Relaxed structures: I4/mcm SrS2(001) on I-43d Th3P4(100)

2 cells of SrS2(001) on 1 of Th3P4(100), with [1-10] along [001]; the film is strained by +0.2% and +0.2% in the plane and +0.0% along its normal. The learned potential PET-MAD placed the film on the substrate, for up to three pairs of terminations. DFT then relaxed up to 6 Å on each side of the interface, with the rest of the substrate held and the rest of the film rigid, and the same atoms of each slab alone.

The interface (44 P, 40 S, 20 Sr and 33 Th atoms), relaxed in r2SCAN+rVV10:
137
Lattice="8.6495 0 0 0 8.6495 0 0 0 57.6" pbc="T T F"
Th 4.012 1.067 7.222
P 3.296 7.074 7.388
P 1.468 1.735 7.582
Th 2.147 4.501 8.189
P 4.912 3.606 8.299
P 8.042 4.973 8.463
Th 5.563 6.391 9.048
Th 7.559 2.199 9.087
P 7.952 8.011 9.709
P 4.982 0.603 9.758
Th 2.078 8.625 10.097
P 1.489 2.854 10.597
P 2.863 5.871 10.581
Th 4.309 3.215 11.228
Th 8.644 5.421 11.253
P 7.156 2.82 11.863
P 5.806 5.821 11.869
Th 6.491 8.647 12.285
P 3.647 0.678 12.703
P 0.678 7.971 12.703
Th 1.081 2.162 13.381
Th 3.244 6.487 13.381
P 3.647 3.647 14.06
P 0.678 5.003 14.06
Th 6.487 4.325 14.463
P 7.165 1.484 14.865
P 5.809 7.165 14.865
Th 4.325 1.081 15.544
Th 0 7.568 15.544
P 1.484 1.484 16.222
P 2.841 7.165 16.222
Th 2.162 4.325 16.625
P 5.003 3.647 17.028
P 7.971 5.003 17.028
Th 7.568 2.162 17.706
Th 5.406 6.487 17.706
P 5.003 0.678 18.384
P 7.971 7.971 18.384
Th 2.162 0 18.787
P 1.484 2.841 19.19
P 2.841 5.809 19.19
Th 4.325 3.244 19.868
Th 0 5.406 19.868
P 7.165 2.841 20.547
P 5.809 5.809 20.547
Th 6.487 0 20.95
P 3.647 0.678 21.353
P 0.678 7.971 21.353
Th 1.081 2.162 22.031
Th 3.244 6.487 22.031
P 3.647 3.647 22.709
P 0.678 5.003 22.709
Th 6.487 4.325 23.112
P 7.165 1.484 23.515
P 5.809 7.165 23.515
Th 4.325 1.081 24.193
Th 0 7.568 24.193
P 1.484 1.484 24.871
P 2.841 7.165 24.871
Th 2.173 4.332 25.277
P 5.016 3.632 25.691
P 7.979 5.006 25.692
Th 5.386 6.434 26.441
Th 7.574 2.223 26.48
P 7.981 7.981 27.213
Th 2.14 8.573 27.228
P 4.87 0.72 27.345
P 1.534 2.903 27.735
P 2.816 5.823 27.779
Th 4.349 3.505 28.725
Th 0.005 5.326 28.652
P 5.907 5.861 29.169
P 3.744 0.775 29.334
P 7.117 2.645 29.316
P 0.335 8.091 29.292
Th 6.29 8.544 29.818
Th 1.098 2.156 30.403
S 3.495 3.393 31.426
S 0.333 4.691 31.466
S 0.827 0.106 32.17
S 5.367 8.223 32.344
Sr 2.772 5.813 33.077
Sr 7.314 6.186 33.417
Sr 3.227 1.383 33.587
Sr 7.293 1.57 33.594
S 6.234 3.857 35.245
S 0.872 2.743 35.315
S 4.108 3.836 35.285
S 0.878 4.866 35.337
S 1.927 8.03 35.449
S 5.175 7.067 35.536
S 8.468 8.135 35.494
S 5.242 0.521 35.626
Sr 3.04 1.645 37.31
Sr 7.365 1.647 37.333
Sr 3.04 5.972 37.333
Sr 7.365 5.97 37.31
S 0.902 0.54 39.23
S 5.18 2.75 39.232
S 1.933 3.783 39.229
S 8.468 3.837 39.235
S 5.226 4.865 39.23
S 0.855 7.075 39.232
S 6.258 8.107 39.229
S 4.143 8.162 39.235
Sr 7.365 1.645 41.129
Sr 3.04 5.97 41.129
Sr 3.04 1.647 41.152
Sr 7.365 5.972 41.152
S 5.226 0.54 43.049
S 6.258 3.783 43.047
S 0.902 4.865 43.049
S 1.933 8.107 43.047
S 0.855 2.75 43.051
S 4.143 3.837 43.053
S 5.18 7.075 43.051
S 8.468 8.162 43.053
Sr 3.04 1.645 44.948
Sr 7.365 5.97 44.948
Sr 7.365 1.647 44.971
Sr 3.04 5.972 44.971
S 1.93 3.799 46.826
S 8.469 3.821 46.83
S 4.144 8.145 46.83
S 6.255 8.123 46.826
S 0.885 0.536 46.929
S 5.19 2.752 46.928
S 5.21 4.861 46.929
S 0.865 7.077 46.928
Sr 3.037 1.646 48.791
Sr 7.36 1.643 48.767
Sr 3.035 5.968 48.767
Sr 7.362 5.97 48.791
S 5.212 0.531 50.399
S 0.857 2.767 50.39
S 0.887 4.856 50.399
S 5.182 7.092 50.39

The strained slab of I4/mcm SrS2(001) alone (40 S and 20 Sr atoms), relaxed in r2SCAN+rVV10:
60
Lattice="8.6495 0 0 0 8.6495 0 0 0 32" pbc="T T F"
S 1.857 3.876 6.747
S 6.181 8.18 6.748
S 8.396 3.876 6.755
S 4.071 8.221 6.755
Sr 2.955 1.72 8.367
Sr 7.28 1.705 8.35
Sr 2.965 6.043 8.35
Sr 7.288 6.032 8.367
S 4.063 3.885 10.219
S 6.181 3.863 10.217
S 1.856 8.192 10.217
S 8.388 8.207 10.22
S 5.132 0.607 10.326
S 0.787 2.817 10.327
S 0.809 4.932 10.326
S 5.114 7.142 10.327
Sr 2.961 1.709 12.17
Sr 7.286 1.712 12.193
Sr 2.961 6.036 12.193
Sr 7.285 6.034 12.17
S 0.823 0.604 14.089
S 5.1 2.814 14.092
S 1.854 3.847 14.088
S 8.389 3.901 14.094
S 5.147 4.929 14.089
S 0.776 7.139 14.092
S 4.064 8.226 14.094
S 6.179 8.172 14.088
Sr 2.961 1.712 16.012
Sr 7.285 1.709 15.988
Sr 2.961 6.034 15.988
Sr 7.286 6.036 16.012
S 5.147 0.604 17.908
S 0.776 2.814 17.91
S 6.179 3.847 17.907
S 4.064 3.901 17.913
S 0.823 4.929 17.908
S 5.1 7.139 17.91
S 1.854 8.172 17.907
S 8.389 8.226 17.913
Sr 2.961 1.709 19.807
Sr 7.286 1.712 19.83
Sr 2.961 6.036 19.83
Sr 7.285 6.034 19.807
S 1.851 3.863 21.685
S 8.39 3.885 21.69
S 4.065 8.209 21.69
S 6.176 8.187 21.685
S 0.806 0.6 21.788
S 5.11 2.817 21.787
S 5.131 4.925 21.788
S 0.786 7.141 21.787
Sr 7.28 1.707 23.627
Sr 2.956 6.032 23.627
Sr 2.958 1.71 23.651
Sr 7.282 6.034 23.651
S 0.778 2.831 25.25
S 5.103 7.156 25.25
S 5.133 0.595 25.259
S 0.808 4.92 25.259
